Relaxed point defects in Ba2Ta2O7 (Cmcm)

Each is one defect in a periodic cell, named by the atoms that it adds and removes. Nearby atoms may have rearranged, and its site needn't be the most stable one. Unless it was free, the lattice is the bulk crystal's, which may come from another functional.

One O vacancy (Ba16O55Ta16, charge +2), loosely relaxed in r2SCAN:
87
Lattice="8.0841 0 5.8818 -8.0841 0 5.8818 2.021 -13.6819 0" pbc="T T T"
O 2.027 -13.613 0.025
O 0.025 -9.511 1.355
Ba -0.047 -12.278 1.469
Ba 2.034 -4.852 1.534
Ta -0.009 -1.52 1.494
O 2.025 -1.397 1.506
Ta 2.024 -9.554 1.576
O 2.026 -7.865 2.236
O -2.017 -8.035 2.786
O 2.021 -13.612 2.934
O 6.068 -13.68 2.955
O -1.992 -10.91 2.957
O 2.016 -10.763 3.011
O 4.048 -2.777 2.951
O 0.005 -2.736 2.956
O -4.038 -0.009 2.953
O 0.045 -5.599 3.058
O 4.006 -5.618 3.068
Ba 0.078 -8.003 4.285
Ba 3.969 -8.015 4.288
O -4.04 -12.288 4.42
O 0.013 -12.309 4.409
O 4.029 -12.295 4.404
Ta -2.013 -12.139 4.406
Ta 6.059 -12.137 4.412
Ba -4.023 -8.165 4.396
Ta -4.053 -4.486 4.417
O 2.022 -4.132 4.436
Ba -2.047 -1.483 4.437
Ba 2.043 -1.451 4.444
Ba 6.062 -1.463 4.448
Ta 2.021 -12.23 4.51
Ta -0.001 -4.416 4.461
Ta 4.051 -4.427 4.469
O -2.038 -4.207 4.514
O 6.083 -4.204 4.539
O -6.057 -10.702 5.747
O -4.204 -5.753 5.752
O 0.025 -5.705 5.756
O 4.017 -5.718 5.762
O 8.25 -5.743 5.77
O 2.025 -13.66 5.855
O -2.007 -10.934 5.884
O 2.022 -10.915 5.882
O 6.055 -10.919 5.881
O -0.001 -2.766 5.918
O 4.039 -2.785 5.92
O 8.131 -2.783 5.945
O -4.04 -0.028 5.891
O 4.036 -0.005 5.894
O -1.958 -8.039 5.952
O 2.02 -8.024 6.007
O 6.004 -8.029 5.955
O -4.086 -2.836 5.96
O -4.059 -9.521 7.243
Ta -1.979 -9.28 7.304
Ta 2.022 -9.274 7.345
Ta 6.025 -9.274 7.3
Ba -2.077 -5.608 7.305
Ba 6.112 -5.598 7.313
Ba -3.994 -12.284 7.354
Ba -0.011 -12.244 7.376
Ba 4.059 -12.244 7.373
O 0.006 -9.536 7.386
O 4.042 -9.532 7.386
Ba 2.019 -5.582 7.404
Ta 0.002 -1.595 7.412
Ta 4.035 -1.565 7.382
Ta -4.023 -1.547 7.373
O -2.007 -1.375 7.362
O 2.008 -1.382 7.385
O 6.064 -1.373 7.361
O -2.015 -8.037 8.668
O 2.022 -8.042 8.724
O -2.044 -10.908 8.838
O 2.024 -10.941 8.801
O -0.021 -2.811 8.834
O 4.055 -2.794 8.832
O -0.002 -0.002 8.849
O -0.063 -5.722 8.968
O 4.095 -5.725 8.956
O 2.018 -4.166 10.232
O 0.004 -12.287 10.309
Ta 2.023 -12.139 10.268
Ba -0.013 -8.165 10.282
Ta 0.008 -4.487 10.312
Ba 2.031 -1.46 10.317

One O vacancy (Ba16O55Ta16), loosely relaxed in r2SCAN:
87
Lattice="8.0841 0 5.8818 -8.0841 0 5.8818 2.021 -13.6819 0" pbc="T T T"
Ba 0.001 -12.213 1.47
O -0.002 -9.505 1.47
Ta 2.027 -9.258 1.47
Ba 2.021 -5.536 1.472
Ta -0.055 -1.565 1.471
O -2.018 -7.993 2.811
O 2.025 -8.002 2.809
O -2.03 -13.673 2.948
O 2.015 -10.91 2.946
O 0.051 -2.79 2.903
O 3.992 -2.788 2.908
O -2.021 -10.898 2.958
O 0.004 -0.015 2.951
O 4.038 -0.015 2.95
O 0.005 -5.683 3.089
O 4.033 -5.684 3.089
O -4.043 -12.291 4.415
O 0 -12.304 4.412
O 4.042 -12.292 4.406
Ta -2.022 -12.139 4.41
Ta 2.022 -12.137 4.412
Ta 6.062 -12.139 4.413
Ba -4.043 -8.152 4.41
Ba 0.002 -8.153 4.412
Ba 4.042 -8.152 4.414
Ta -4.046 -4.432 4.397
Ta 0.003 -4.432 4.43
Ta 4.038 -4.432 4.429
O -2.022 -4.149 4.411
O 6.062 -4.149 4.413
Ba -2.021 -1.44 4.412
Ba 2.02 -1.435 4.386
Ba 6.063 -1.439 4.411
O 2.02 -4.172 4.454
O -4.046 -5.684 5.737
O 8.089 -5.682 5.738
O -0.011 -5.689 5.761
O 4.054 -5.687 5.761
O 2.029 -13.673 5.875
O 6.053 -13.673 5.875
O -6.069 -10.906 5.873
O -2.015 -10.913 5.878
O 2.022 -10.896 5.863
O 6.065 -10.897 5.864
O -4.096 -2.789 5.918
O -0.011 -2.768 5.895
O 4.053 -2.768 5.896
O 8.13 -2.786 5.915
O -4.047 -0.016 5.87
O -6.061 -7.999 6.015
O -2.027 -8.012 6.014
O 2.021 -7.99 6.014
O 6.063 -7.991 6.015
Ba -4.044 -12.282 7.352
Ba 0.001 -12.215 7.352
Ba 4.042 -12.21 7.353
O -4.043 -9.525 7.352
O 0.004 -9.508 7.351
O 4.043 -9.507 7.353
Ta -2.027 -9.27 7.353
Ta 2.019 -9.247 7.352
Ta 6.066 -9.248 7.353
Ba -2.039 -5.593 7.355
Ba 2.021 -5.564 7.353
Ba 6.08 -5.567 7.355
Ta -3.987 -1.566 7.353
Ta 0.018 -1.539 7.353
Ta 4.024 -1.538 7.353
O 2.021 -1.357 7.352
O -2.01 -1.312 7.352
O 6.051 -1.31 7.352
O -2.022 -8.013 8.692
O 2.022 -7.992 8.691
O 2.031 -13.674 8.828
O -2.016 -10.912 8.827
O 2.021 -10.897 8.838
O -0.012 -2.769 8.81
O 4.052 -2.768 8.81
O -0.012 -5.689 8.948
O 4.049 -5.686 8.946
O -0.001 -12.306 10.292
Ta 2.022 -12.137 10.292
Ba 0.001 -8.152 10.295
Ta 0.002 -4.432 10.278
O 2.02 -4.172 10.256
Ba 2.02 -1.435 10.319
O 0.003 -0.012 11.753

One O vacancy (Ba16O55Ta16, charge -1, atomic moments summing to 0.8 μB), loosely relaxed in r2SCAN:
87
Lattice="8.0841 0 5.8818 -8.0841 0 5.8818 2.021 -13.6819 0" pbc="T T T"
O 0.001 -0.009 0.037
Ba 2.019 -5.563 1.435
Ba 0.004 -12.223 1.484
O 0.006 -9.51 1.474
Ta 2.023 -9.258 1.469
Ta 0.001 -1.548 1.469
O 2.012 -1.37 1.493
O -2.011 -7.989 2.797
O 2.019 -8.012 2.811
O -2.059 -10.887 2.945
O 2.024 -13.626 2.984
O 0.005 -5.672 3.048
O 4.017 -2.777 2.955
O 0.005 -2.745 2.968
O 4.053 -0.008 2.95
O 4.031 -5.684 3.052
O -4.058 -12.32 4.415
O -0.04 -12.267 4.381
O 4.08 -12.257 4.379
Ta -2.003 -12.139 4.414
Ta 2.027 -12.109 4.38
Ta 6.049 -12.143 4.416
Ba -4.037 -8.153 4.396
Ba -0.002 -8.219 4.407
Ba 4.042 -8.211 4.403
Ta -4.038 -4.424 4.392
Ta 0.001 -4.443 4.406
Ta 4.042 -4.44 4.397
O -2.013 -4.167 4.42
O 2.018 -4.171 4.431
O 6.057 -4.178 4.409
Ba -2.012 -1.435 4.424
Ba 2.017 -1.441 4.423
Ba 6.065 -1.447 4.422
O -4.035 -5.696 5.724
O -0.003 -5.715 5.729
O 4.045 -5.702 5.731
O 8.087 -5.689 5.72
O 2.025 -10.872 5.844
O -6.059 -10.894 5.862
O -2.025 -10.902 5.871
O 6.072 -10.902 5.871
O -4.047 -2.793 5.917
O 0.001 -2.819 5.935
O 4.053 -2.793 5.921
O 8.085 -2.803 5.936
O -4.032 -0.019 5.893
O 4.035 -0.02 5.893
O -6.058 -8.014 5.983
O -2.023 -8.02 6.009
O 2.022 -7.987 6.003
O 6.062 -8.013 6.004
O 0.003 -0.057 5.977
Ba 0.011 -12.237 7.34
Ba 4.034 -12.234 7.342
O 0.008 -9.506 7.34
O 4.042 -9.506 7.342
Ta 2.021 -9.25 7.337
Ba -2.024 -5.574 7.328
Ba 2.024 -5.557 7.32
Ba 6.071 -5.562 7.32
Ta 0.004 -1.548 7.35
Ba -4.04 -12.226 7.366
O -4.043 -9.511 7.368
Ta -2.02 -9.269 7.361
Ta 6.063 -9.263 7.354
Ta -4.033 -1.544 7.361
Ta 4.037 -1.541 7.36
O -2.035 -1.42 7.393
O 2.036 -1.422 7.393
O 6.079 -1.372 7.379
O -2.02 -7.994 8.684
O 2.024 -7.993 8.679
O -1.978 -10.892 8.82
O 2.025 -10.897 8.826
O 4.069 -2.771 8.844
O 4.033 -0.003 8.826
O 0.002 -5.682 8.927
O 4.047 -5.674 8.932
O 0 -2.772 8.879
O 0.001 0 8.854
O 0.02 -12.318 10.297
Ta 2.022 -12.136 10.286
Ba 0.002 -8.151 10.285
Ta 0.002 -4.424 10.257
O 2.028 -4.175 10.293
Ba 2.022 -1.443 10.306

N in place of one O atom (Ba16NO55Ta16, charge +1), loosely relaxed in r2SCAN:
88
Lattice="8.0841 0 5.8818 -8.0841 0 5.8818 2.021 -13.6819 0" pbc="T T T"
O 2.029 -13.638 0.031
Ta 2.028 -9.408 1.283
O 0.006 -9.481 1.383
Ba 2.04 -4.826 1.368
Ta -0.002 -1.511 1.439
Ba -0.014 -12.232 1.46
O 2.023 -1.392 1.457
O -2.037 -8.01 2.824
O 2.035 -13.595 2.95
O 3.993 -2.803 2.893
O 0.054 -2.746 2.914
O -1.988 -10.897 2.951
N 2.031 -10.816 3.016
O 0.182 -5.68 3.033
O 3.877 -5.696 3.049
O 2.033 -9.383 3.27
Ta -4.023 -4.413 4.344
O -1.996 -4.191 4.289
O 6.055 -4.186 4.298
O -4.044 -12.292 4.416
Ta 2.032 -12.17 4.444
Ta -1.997 -12.129 4.403
Ta 6.061 -12.126 4.41
Ba -0.004 -8.059 4.397
Ba 4.065 -8.06 4.403
Ta 0.02 -4.439 4.391
Ta 4.038 -4.441 4.396
Ba -2.021 -1.462 4.389
Ba 6.053 -1.456 4.391
Ba 2.044 -1.448 4.403
O -0.021 -12.36 4.455
O 4.084 -12.357 4.465
Ba -4.061 -8.024 4.477
O 2.028 -4.137 4.491
O -0.049 -5.677 5.734
O 4.103 -5.677 5.744
O -4.058 -5.614 5.737
O 8.124 -5.596 5.745
O -6.06 -10.798 5.785
O -2.007 -10.912 5.873
O 2.032 -10.92 5.874
O 6.075 -10.906 5.871
O -4.046 -2.786 5.897
O -0.016 -2.803 5.892
O 4.076 -2.781 5.887
O 8.098 -2.76 5.898
O -4.051 -0.014 5.896
O 0.003 -0.029 5.947
O 4.076 -0.015 5.901
O -1.986 -7.993 6.01
O 2.027 -7.971 6.019
O 6.047 -7.986 6.014
O -6.056 -7.778 6.364
Ba -4.012 -12.234 7.34
Ba -0.005 -12.23 7.341
Ba 4.067 -12.231 7.343
O -4.03 -9.485 7.253
O 0.015 -9.524 7.322
O 4.048 -9.52 7.322
Ta -1.986 -9.26 7.339
Ta 2.026 -9.25 7.342
Ta 6.043 -9.249 7.347
Ba 2.028 -5.549 7.294
Ta 0.01 -1.57 7.314
Ta -4.021 -1.522 7.336
Ta 4.049 -1.539 7.33
O 2.027 -1.394 7.34
Ba -2.072 -5.591 7.38
Ba 6.123 -5.579 7.377
O -2.012 -1.388 7.365
O 6.08 -1.367 7.37
O -1.987 -8.023 8.702
O 2.03 -8.035 8.716
O 6.061 -13.678 8.822
O -2.038 -10.908 8.83
O 2.031 -10.923 8.8
O 0.012 -2.757 8.822
O 4.054 -2.765 8.807
O -4.03 -0.013 8.825
O 2.032 -13.671 8.867
O 0.023 -5.694 8.926
O 4.027 -5.695 8.922
Ta 2.028 -12.181 10.211
Ta -0.001 -4.408 10.223
O 0.017 -12.305 10.293
O 2.029 -4.131 10.268
Ba 2.045 -1.431 10.265
Ba 0.036 -8.019 10.36

N in place of one O atom (Ba16NO55Ta16, charge +3, atomic moments summing to 1.5 μB), loosely relaxed in r2SCAN:
88
Lattice="8.0841 0 5.8818 -8.0841 0 5.8818 2.021 -13.6819 0" pbc="T T T"
O 2.022 -13.633 0.006
N 2.025 -7.547 0.942
Ba -0.089 -12.325 1.463
Ta 2.023 -9.705 1.457
O 0.073 -9.475 1.459
Ba 2.037 -4.598 1.479
Ta -0.015 -1.533 1.468
O 2.03 -1.415 1.464
O 2.028 -7.61 2.216
O -2.049 -8.042 2.831
O 2.023 -13.633 2.916
O -1.99 -10.919 2.933
O 0.025 -2.771 2.911
O 4.038 -2.806 2.901
O 2.019 -10.813 2.963
O 0.126 -5.663 3.038
O 3.926 -5.666 3.058
O -4.048 -12.304 4.406
O 0.01 -12.312 4.398
O 4.036 -12.304 4.396
Ta -2.018 -12.139 4.403
Ta 6.066 -12.138 4.409
Ba 0.01 -8.082 4.369
Ba 4.034 -8.079 4.37
Ta -4.047 -4.462 4.385
Ta 0.005 -4.466 4.423
Ta 4.04 -4.463 4.445
O -2.021 -4.223 4.389
O 6.067 -4.22 4.431
Ba -2.045 -1.499 4.394
Ba 2.05 -1.473 4.403
Ba 6.038 -1.5 4.421
Ta 2.022 -12.257 4.501
Ba -4.055 -8.074 4.465
O 2.02 -4.148 4.474
O -0.022 -5.734 5.74
O -6.065 -10.82 5.845
O -4.162 -5.664 5.775
O 4.057 -5.74 5.753
O 8.216 -5.661 5.793
O 0.003 -0.003 5.84
O -2.042 -10.919 5.868
O 2.024 -10.933 5.859
O 6.091 -10.911 5.866
O -4.048 -2.802 5.909
O -0.016 -2.805 5.89
O 4.044 -2.795 5.895
O 8.109 -2.768 5.9
O -4.027 -0.013 5.873
O 4.032 -0.011 5.868
O -1.999 -8.035 6.003
O 2.021 -8.044 5.995
O 6.04 -8.028 6.005
Ba -3.958 -12.334 7.345
Ba 4.073 -12.254 7.345
Ba -0.018 -12.247 7.344
O -4.113 -9.484 7.34
O 0.002 -9.541 7.34
O 4.044 -9.541 7.345
Ta -4.007 -1.544 7.35
O -1.995 -1.372 7.347
O 1.999 -1.391 7.346
O 6.062 -1.383 7.347
Ta -1.958 -9.283 7.352
Ta 2.023 -9.283 7.351
Ta 6.004 -9.275 7.353
Ba -2.075 -5.595 7.359
Ba 2.016 -5.579 7.354
Ba 6.11 -5.582 7.36
Ta 0.004 -1.64 7.35
Ta 4.03 -1.578 7.351
O 2.021 -8.056 8.715
O -1.988 -8.049 8.712
O -2.045 -10.926 8.812
O 2.021 -10.941 8.823
O -0.014 -2.812 8.804
O 4.044 -2.803 8.797
O -4.027 -0.017 8.813
O 0.004 -0.009 8.849
O 4.032 -0.017 8.818
O -0.018 -5.737 8.975
O 4.049 -5.743 8.962
Ta 2.022 -12.262 10.189
O 2.02 -4.147 10.233
O 0.01 -12.312 10.289
Ta 0.007 -4.464 10.287
Ba 2.052 -1.473 10.295
Ba 0.015 -8.074 10.351

N in place of one O atom (Ba16NO55Ta16, atomic moments summing to 0.7 μB), loosely relaxed in r2SCAN:
88
Lattice="8.0841 0 5.8818 -8.0841 0 5.8818 2.021 -13.6819 0" pbc="T T T"
O 0.033 -0.036 0.07
Ta 2.016 -9.252 1.444
Ba 2.019 -5.554 1.401
Ta -0.033 -1.563 1.447
Ba -0.005 -12.23 1.483
O -0.002 -9.51 1.46
N 2.019 -1.422 1.48
O -2.017 -7.975 2.762
O 2.013 -7.979 2.767
O 0.039 -2.768 2.938
O 3.996 -2.769 2.935
O -2.035 -13.66 3.003
O 1.982 -13.656 3.014
O 6.1 -13.658 3.011
O -2.022 -10.87 3.002
O 2.002 -10.874 3.003
O 0.024 -5.682 3.037
O 4.01 -5.683 3.037
O -2.008 -4.172 4.346
O 6.047 -4.174 4.347
O 4.042 -12.298 4.429
Ta -2.033 -12.124 4.411
Ta 2.008 -12.139 4.415
Ta 6.064 -12.142 4.416
Ba -0.005 -8.153 4.363
Ba 4.037 -8.152 4.354
Ba -4.041 -8.137 4.354
Ta -4.04 -4.431 4.386
Ta 0.001 -4.444 4.385
Ta 4.032 -4.444 4.385
O 2.019 -4.174 4.439
Ba -2.016 -1.451 4.406
Ba 6.053 -1.452 4.405
Ba 2.02 -1.442 4.434
O -4.041 -12.299 4.451
O -0.016 -12.306 4.47
O -4.017 -5.706 5.708
O -0.022 -5.712 5.713
O 4.06 -5.709 5.714
O 8.058 -5.705 5.708
O -6.054 -10.934 5.921
O -2.029 -10.932 5.919
O 2.02 -10.926 5.915
O 6.064 -10.924 5.912
O -3.959 -2.816 5.905
O -0.004 -2.803 5.923
O 4.043 -2.8 5.921
O 7.997 -2.819 5.908
O 0.009 -0.012 5.932
O 4.03 -0.007 5.926
O -6.057 -8.019 5.971
O -2.029 -8.023 5.976
O 2.019 -8.01 5.967
O 6.057 -8.009 5.968
O -4.077 -0.034 5.952
O 0.001 -9.512 7.346
O 4.041 -9.509 7.35
Ta -2.022 -9.254 7.328
Ta 2.018 -9.247 7.315
Ta 6.06 -9.247 7.312
Ba -2.027 -5.55 7.336
Ba 2.019 -5.55 7.292
Ba 6.064 -5.54 7.336
Ta -4.009 -1.562 7.329
Ta 0.006 -1.552 7.347
Ta 4.036 -1.553 7.349
Ba -4.044 -12.208 7.385
Ba 0 -12.231 7.366
Ba 4.039 -12.228 7.358
O -4.043 -9.515 7.377
O -1.981 -1.358 7.391
O 2.019 -1.366 7.371
O 6.018 -1.356 7.389
O 2.019 -7.977 8.645
O -2.015 -7.975 8.652
O 0.018 -2.762 8.839
O 4.024 -2.765 8.835
O 2.035 -13.658 8.888
O -2.007 -10.878 8.882
O 2.021 -10.87 8.884
O 0.016 -5.668 8.916
O 4.02 -5.668 8.916
Ba 0.003 -8.139 10.247
O 0.017 -12.306 10.35
Ta 2.023 -12.125 10.292
Ta -0.011 -4.43 10.266
O 2.02 -4.17 10.342
Ba 2.021 -1.462 10.278

N in place of one O atom (Ba16NO55Ta16, charge +2, atomic moments summing to 0.7 μB), loosely relaxed in r2SCAN:
88
Lattice="8.0841 0 5.8818 -8.0841 0 5.8818 2.021 -13.6819 0" pbc="T T T"
O 2.023 -13.637 0.016
N 2.02 -7.643 0.946
Ba 2.036 -4.793 1.447
Ba -0.055 -12.302 1.468
Ta 2.026 -9.621 1.457
O 0.028 -9.531 1.456
Ta -0.01 -1.525 1.464
O 2.027 -1.407 1.465
O 2.023 -7.728 2.311
O -2.066 -8.042 2.826
O 2.024 -13.623 2.93
O -2.004 -10.922 2.945
O 0.031 -2.76 2.915
O 4.023 -2.801 2.903
O -4.043 -0.013 2.945
O 4.047 -0.016 2.946
O 0.084 -5.66 3.022
O 3.967 -5.668 3.038
O 2.019 -10.75 3.078
Ba 0.035 -8.093 4.322
Ba 4.012 -8.091 4.322
O -4.047 -12.305 4.416
O 0.007 -12.31 4.41
O 4.039 -12.307 4.41
Ta -2.018 -12.144 4.404
Ta 6.066 -12.143 4.409
Ta 0.002 -4.458 4.4
Ta 4.042 -4.459 4.415
Ta -4.038 -4.447 4.376
O -2.018 -4.195 4.37
O 2.02 -4.154 4.434
O 6.062 -4.191 4.401
Ba -2.032 -1.475 4.394
Ba 2.038 -1.461 4.407
Ba 6.044 -1.48 4.411
Ta 2.023 -12.192 4.472
Ba -4.073 -8.053 4.491
O -0.016 -5.729 5.717
O 4.054 -5.735 5.728
O -6.064 -10.816 5.837
O -4.098 -5.656 5.757
O 8.151 -5.642 5.771
O 2.024 -10.957 5.918
O -2.027 -10.932 5.876
O 6.072 -10.927 5.876
O -4.055 -2.8 5.91
O -0.011 -2.809 5.895
O 4.044 -2.8 5.896
O 8.108 -2.762 5.903
O -4.036 -0.017 5.882
O 0 -0.008 5.859
O 4.042 -0.019 5.885
O 2.022 -8.052 5.99
O -1.982 -8.046 5.993
O 6.025 -8.042 5.995
Ba -3.985 -12.306 7.349
Ba -0.012 -12.258 7.346
Ba 4.061 -12.261 7.347
O 0.01 -9.557 7.341
O 4.038 -9.555 7.35
O -4.069 -9.536 7.339
Ta -1.955 -9.29 7.347
Ta 6.009 -9.284 7.35
Ba -2.054 -5.603 7.346
Ba 2.016 -5.591 7.327
Ba 6.091 -5.592 7.347
Ta 0.004 -1.606 7.333
Ta 4.034 -1.573 7.342
Ta -4.018 -1.547 7.345
O 2.007 -1.387 7.347
Ta 2.026 -9.288 7.351
O -2.003 -1.38 7.351
O 6.062 -1.385 7.352
O -1.966 -8.049 8.706
O 2.02 -8.044 8.707
O -2.033 -10.928 8.825
O 2.02 -10.927 8.84
O -0.007 -2.783 8.807
O 4.043 -2.791 8.804
O 2.022 -13.676 8.857
O 4.033 -5.725 8.948
O -0.002 -5.713 8.958
Ta 2.022 -12.225 10.215
O 0.006 -12.311 10.3
Ta -0.001 -4.439 10.27
O 2.021 -4.145 10.266
Ba 2.043 -1.462 10.281
Ba 0.037 -8.043 10.38
